Relaxed structures from a DFT study of RuI3 adsorbed on Ru/Si-terminated CsCl-type RuSi(110)

They can include metastable forms and reference structures, such as a clean host or a free molecule. Learned potentials proposed many of the starting structures, and made any amorphous part.

A slab (I3Ru33Si32), relaxed in rev-vdW-DF2 with the first 32 atoms held:
68
Lattice="10.1525 0 0 -3.3842 9.5719 0 0 0 22.5" pbc="T T F"
Ru 0.846 1.196 6
Si 3.384 1.196 6
Ru 5.922 1.196 6
Si 8.46 1.196 6
Si 0 3.59 6
Ru 2.538 3.59 6
Si 5.076 3.59 6
Ru 7.614 3.59 6
Ru -0.846 5.982 6
Si 1.692 5.982 6
Ru 4.23 5.982 6
Si 6.768 5.982 6
Si -1.692 8.375 6
Ru 0.846 8.375 6
Si 3.384 8.375 6
Ru 5.922 8.375 6
Si 0 0 8.072
Ru 2.538 0 8.072
Si 5.076 0 8.072
Ru 7.614 0 8.072
Ru -0.846 2.393 8.072
Si 1.692 2.393 8.072
Ru 4.23 2.393 8.072
Si 6.768 2.393 8.072
Si -1.692 4.786 8.072
Ru 0.846 4.786 8.072
Si 3.384 4.786 8.072
Ru 5.922 4.786 8.072
Ru -2.538 7.179 8.072
Si 0 7.179 8.072
Ru 2.538 7.179 8.072
Si 5.076 7.179 8.072
Ru 0.876 1.187 10.111
Ru 5.947 1.176 10.07
Ru 2.511 3.607 10.134
Ru 7.592 3.615 10.099
Ru -0.864 5.987 10.1
Ru 4.239 5.975 10.119
Ru 0.839 8.376 10.106
Ru 5.917 8.377 10.085
Si 3.397 1.19 10.186
Si 8.469 1.196 10.164
Si -0.014 3.609 10.214
Si 5.1 3.571 10.192
Si 1.673 5.981 10.2
Si 6.765 5.997 10.192
Si -1.721 8.382 10.182
Si 3.403 8.377 10.191
Ru 7.653 0.01 12.134
Ru 4.306 2.329 12.099
Ru 9.281 2.37 12.11
Si -0.078 7.233 12.149
Ru 7.568 7.209 12.133
Ru 2.586 0.018 12.195
Si 1.607 2.406 12.249
Si 3.455 4.76 12.166
Ru 5.94 4.764 12.207
Ru 0.763 4.903 12.219
Ru 2.526 7.156 12.166
Si 5.055 7.192 12.249
Si 1.76 9.551 12.181
Si 0.023 0.024 12.299
Si 6.784 2.369 12.264
Si 8.452 4.768 12.262
Ru 2.595 3.647 13.999
I 1.628 6.031 14.678
I 2.967 1.068 14.759
I 5.154 4.363 14.883

A slab (I3Ru33Si32), relaxed in rev-vdW-DF2 with the first 32 atoms held:
68
Lattice="10.1525 0 0 -3.3842 9.5719 0 0 0 22.5" pbc="T T F"
Ru 0.846 1.196 6
Si 3.384 1.196 6
Ru 5.922 1.196 6
Si 8.46 1.196 6
Si 0 3.59 6
Ru 2.538 3.59 6
Si 5.076 3.59 6
Ru 7.614 3.59 6
Ru -0.846 5.982 6
Si 1.692 5.982 6
Ru 4.23 5.982 6
Si 6.768 5.982 6
Si -1.692 8.375 6
Ru 0.846 8.375 6
Si 3.384 8.375 6
Ru 5.922 8.375 6
Si 0 0 8.072
Ru 2.538 0 8.072
Si 5.076 0 8.072
Ru 7.614 0 8.072
Ru -0.846 2.393 8.072
Si 1.692 2.393 8.072
Ru 4.23 2.393 8.072
Si 6.768 2.393 8.072
Si -1.692 4.786 8.072
Ru 0.846 4.786 8.072
Si 3.384 4.786 8.072
Ru 5.922 4.786 8.072
Ru -2.538 7.179 8.072
Si 0 7.179 8.072
Ru 2.538 7.179 8.072
Si 5.076 7.179 8.072
Ru 0.844 1.19 10.077
Ru 5.896 1.205 10.091
Ru 2.563 3.581 10.111
Ru 7.629 3.582 10.077
Ru -0.874 6.007 10.102
Ru 4.203 5.997 10.149
Ru 5.948 8.344 10.11
Ru 0.841 8.376 10.104
Si 3.361 1.194 10.18
Si 8.478 1.193 10.162
Si 0.007 3.583 10.165
Si 5.074 3.576 10.193
Si 1.673 5.992 10.211
Si 6.782 5.962 10.222
Si -1.697 8.382 10.187
Si 3.362 8.38 10.204
Ru 2.499 0.012 12.122
Ru 7.64 0.034 12.094
Ru -0.807 2.385 12.128
Ru 0.811 4.754 12.106
Si 5.067 0.051 12.192
Ru 4.24 2.393 12.197
Si 6.862 2.368 12.179
Ru 5.972 4.664 12.157
Si 3.305 4.797 12.248
Ru -2.521 7.139 12.226
Si -0.031 7.161 12.213
Ru 2.43 7.265 12.238
Si 5.125 7.256 12.167
Si 0.003 0.027 12.27
Si 1.705 2.401 12.295
Si 8.465 4.742 12.279
Ru 4.289 6.121 13.941
I 5.032 3.593 14.639
I 6.772 7.024 14.896
I 2.32 7.578 14.982

A slab (I3Ru33Si32), relaxed in rev-vdW-DF2 with the first 32 atoms held:
68
Lattice="10.1525 0 0 -3.3842 9.5719 0 0 0 22.5" pbc="T T F"
Ru 0.846 1.196 6
Si 3.384 1.196 6
Ru 5.922 1.196 6
Si 8.46 1.196 6
Si 0 3.59 6
Ru 2.538 3.59 6
Si 5.076 3.59 6
Ru 7.614 3.59 6
Ru -0.846 5.982 6
Si 1.692 5.982 6
Ru 4.23 5.982 6
Si 6.768 5.982 6
Si -1.692 8.375 6
Ru 0.846 8.375 6
Si 3.384 8.375 6
Ru 5.922 8.375 6
Si 0 0 8.072
Ru 2.538 0 8.072
Si 5.076 0 8.072
Ru 7.614 0 8.072
Ru -0.846 2.393 8.072
Si 1.692 2.393 8.072
Ru 4.23 2.393 8.072
Si 6.768 2.393 8.072
Si -1.692 4.786 8.072
Ru 0.846 4.786 8.072
Si 3.384 4.786 8.072
Ru 5.922 4.786 8.072
Ru -2.538 7.179 8.072
Si 0 7.179 8.072
Ru 2.538 7.179 8.072
Si 5.076 7.179 8.072
Ru 0.82 1.215 10.135
Ru 5.901 1.223 10.1
Ru 2.548 3.583 10.12
Ru 7.598 3.595 10.099
Ru -0.853 5.984 10.105
Ru 4.226 5.985 10.085
Ru 0.871 8.355 10.069
Ru 5.953 8.367 10.111
Si 3.409 1.178 10.191
Si 8.447 1.215 10.214
Si -0.019 3.588 10.2
Si 5.074 3.604 10.192
Si 1.711 5.984 10.191
Si 6.74 5.99 10.182
Si -1.679 8.37 10.187
Si 3.392 8.374 10.164
Ru 5.877 4.816 12.132
Si 8.383 4.84 12.148
Ru 2.576 7.188 12.135
Ru -0.769 9.509 12.099
Ru 4.203 9.548 12.11
Si 10.065 0.012 12.249
Si 1.766 2.369 12.166
Ru 4.249 2.371 12.208
Ru 9.224 2.507 12.219
Ru 0.832 4.761 12.165
Si 3.363 4.799 12.248
Ru -2.489 7.197 12.195
Si 0.069 7.159 12.179
Si 6.761 2.376 12.261
Si 5.099 7.202 12.3
Si 1.707 9.548 12.265
Ru 0.899 1.254 13.996
I -0.071 3.638 14.676
I -2.105 8.25 14.759
I 3.459 1.971 14.883
